Relaxed crystal structures

BaMg2S3 (C2/m), relaxed in r2SCAN+rVV10:
{"group": "C2/m", "cell": {"a": 16.539, "b": 3.946, "c": 8.415, "beta": 104.13}, "sites": [["Ba", "4i", 0.1479, 0, 0.5748], ["Mg", "4i", 0.1727, 0, 0.0795], ["Mg", "4i", 0.5009, 0, 0.1976], ["S", "2a", 0, 0, 0], ["S", "2d", 0, 0.5, 0.5], ["S", "4i", 0.6628, 0, 0.8716], ["S", "4i", 0.661, 0, 0.2834]]}
